Relaxed surfaces of Mn5Al8 (R3m)

Miller indices refer to the conventional cell with roughly a = 12.6 Å, c = 7.7 Å. A slab's termination, or an adsorbate's site, needn't be the most stable one. Unless it was free, the lattice is the bulk crystal's, which may come from another functional.

A (10-11) slab (32 Al and 20 Mn atoms, net moment 13.8 μB), relaxed in r2SCAN with the first 26 atoms held:
52
Lattice="7.8404 0 0 -2.6689 7.4716 0 0 0 26.6302" pbc="T T F"
Al 5.141 7.364 5.84
Al 2.293 0.721 7.071
Mn 5.586 0.803 7.077
Al -0.122 2.322 7.114
Al 2.344 3.447 7.089
Mn -1.197 5.633 7.099
Mn 3.858 5.584 7.233
Al 5.223 3.408 7.512
Al 1.358 6.145 7.515
Mn 0.037 0 8.429
Al 3.952 1.5 9.113
Al 0.018 4.283 9.057
Mn 1.418 2.109 9.311
Mn 6.491 2.043 9.5
Al 2.922 4.231 9.52
Mn 5.402 5.119 9.484
Mn -0.307 6.839 9.516
Mn 2.945 6.903 9.466
Mn 0.198 0.298 10.965
Al 4.982 3.195 11.274
Al 1.276 5.841 11.289
Al 2.64 1.041 11.511
Al 0.016 2.884 11.517
Al 3.953 5.723 11.478
Al 5.533 0.712 11.819
Al -1.243 5.544 11.793
Al 2.476 3.615 12.322
Mn 4.025 1.937 13.548
Mn 0.36 4.545 13.531
Al 4.92 7.154 13.555
Mn 1.244 1.758 13.659
Al 4.784 4.424 13.743
Al 2.467 5.98 13.732
Al 0.02 7.101 13.936
Al 6.568 2.413 13.951
Mn 2.567 3.702 14.918
Al 5.205 0.54 15.514
Al -1.286 5.234 15.608
Mn 3.988 5.858 15.763
Mn 2.715 1.382 15.886
Mn 0.363 3.06 15.892
Mn 1.21 5.723 15.906
Al 0.329 0.413 16.005
Mn 4.944 3.083 16.008
Mn 2.664 3.926 17.415
Al 6.566 1.82 17.732
Al -0.233 6.954 17.724
Al 5.112 4.916 17.948
Al 2.656 6.623 17.929
Al 4.007 1.706 18.112
Al 0.024 4.392 18.07
Al 1.295 1.883 18.217

A (10-11) slab with F added as an adsorbate (32 Al, 1 F and 20 Mn atoms, net moment 14.3 μB), relaxed in r2SCAN with the first 26 atoms held:
53
Lattice="7.8404 0 0 -2.6689 7.4716 0 0 0 26.6302" pbc="T T F"
Al 1.288 1.891 5.915
Al 4.001 1.711 6.018
Al 0.023 4.401 6.067
Al 5.117 4.924 6.194
Al 2.646 6.629 6.203
Al 6.561 1.829 6.399
Al -0.247 6.959 6.41
Mn 2.659 3.933 6.72
Al 0.323 0.422 8.136
Mn 4.939 3.091 8.13
Mn 2.713 1.386 8.241
Mn 0.354 3.07 8.242
Mn 1.202 5.733 8.226
Mn 3.984 5.862 8.368
Al -1.292 5.232 8.547
Al 5.211 0.551 8.618
Mn 2.558 3.707 9.213
Al 6.568 2.444 10.191
Al 0.015 7.107 10.194
Al 4.751 4.431 10.406
Al 2.462 5.986 10.392
Mn 1.244 1.768 10.458
Mn 4.02 1.936 10.573
Mn 0.374 4.566 10.613
Al 4.921 7.143 10.587
Al 2.466 3.614 11.819
Al 5.532 0.715 12.303
Al -1.237 5.563 12.35
Al 2.636 1.017 12.606
Al 0.002 2.883 12.606
Al 3.947 5.729 12.647
Al 4.982 3.207 12.859
Al 1.278 5.85 12.862
Mn 0.182 0.284 13.239
Mn 6.496 2.042 14.646
Al 2.922 4.25 14.628
Mn 5.397 5.163 14.631
Mn -0.312 6.864 14.642
Mn 2.969 6.936 14.656
Mn 1.423 2.12 14.818
Al 3.955 1.527 14.994
Al 0.014 4.302 15.044
Mn 0.044 0.051 15.823
Al 5.226 3.429 16.612
Al 1.378 6.145 16.615
Mn 3.882 5.602 16.882
Mn 5.591 0.827 17.032
Al -0.121 2.384 17.001
Mn -1.18 5.62 17.031
Al 2.336 0.731 17.054
Al 2.357 3.461 17.057
Al 5.163 7.307 18.439
F 7.751 0.188 20.053

A (10-11) slab (32 Al and 20 Mn atoms, net moment 13.7 μB), relaxed in r2SCAN with the first 26 atoms held:
52
Lattice="7.8404 0 0 -2.6689 7.4716 0 0 0 26.6302" pbc="T T F"
Al 1.288 1.891 5.915
Al 4.001 1.711 6.018
Al 0.023 4.401 6.067
Al 5.117 4.924 6.194
Al 2.646 6.629 6.203
Al 6.561 1.829 6.399
Al -0.247 6.959 6.41
Mn 2.659 3.933 6.72
Al 0.323 0.422 8.136
Mn 4.939 3.091 8.13
Mn 2.713 1.386 8.241
Mn 0.354 3.07 8.242
Mn 1.202 5.733 8.226
Mn 3.984 5.862 8.368
Al -1.292 5.232 8.547
Al 5.211 0.551 8.618
Mn 2.558 3.707 9.213
Al 6.568 2.444 10.191
Al 0.015 7.107 10.194
Al 4.751 4.431 10.406
Al 2.462 5.986 10.392
Mn 1.244 1.768 10.458
Mn 4.02 1.936 10.573
Mn 0.374 4.566 10.613
Al 4.921 7.143 10.587
Al 2.466 3.614 11.819
Al 5.532 0.713 12.296
Al -1.239 5.56 12.343
Al 2.66 1.024 12.61
Al -0.004 2.908 12.613
Al 3.951 5.732 12.649
Al 4.972 3.202 12.863
Al 1.28 5.841 12.863
Mn 0.194 0.302 13.175
Al 2.924 4.258 14.633
Mn 5.402 5.157 14.632
Mn -0.304 6.87 14.643
Mn 6.503 2.053 14.66
Mn 2.979 6.947 14.657
Mn 1.427 2.129 14.814
Al 3.959 1.521 15.027
Al 0.016 4.304 15.079
Mn 0.053 0.028 15.719
Al 5.238 3.439 16.619
Al 1.376 6.172 16.608
Mn 3.87 5.609 16.902
Al -0.105 2.35 17.032
Mn -1.183 5.657 17.04
Al 2.305 0.746 17.078
Mn 5.596 0.829 17.07
Al 2.362 3.467 17.062
Al 5.154 7.386 18.301
